Relaxed crystal structures

MgHg2O3 (Cmc21), relaxed in r2SCANh:
{"group": "Cmc2_1", "cell": {"a": 10.634, "b": 6.197, "c": 5.556}, "sites": [["Mg", "4a", 0, 0.1606, 0], ["Hg", "8b", 0.1613, 0.3284, 0.4805], ["O", "4a", 0, 0.1255, 0.3512], ["O", "8b", 0.151, 0.32, 0.9019]]}

CaCd2O3 (Immm), relaxed in r2SCAN:
{"group": "Immm", "cell": {"a": 3.358, "b": 4.749, "c": 9.952}, "sites": [["Ca", "2a", 0, 0, 0], ["Cd", "4i", 0, 0, 0.3321], ["O", "2d", 0.5, 0, 0.5], ["O", "4j", 0.5, 0, 0.1671]]}
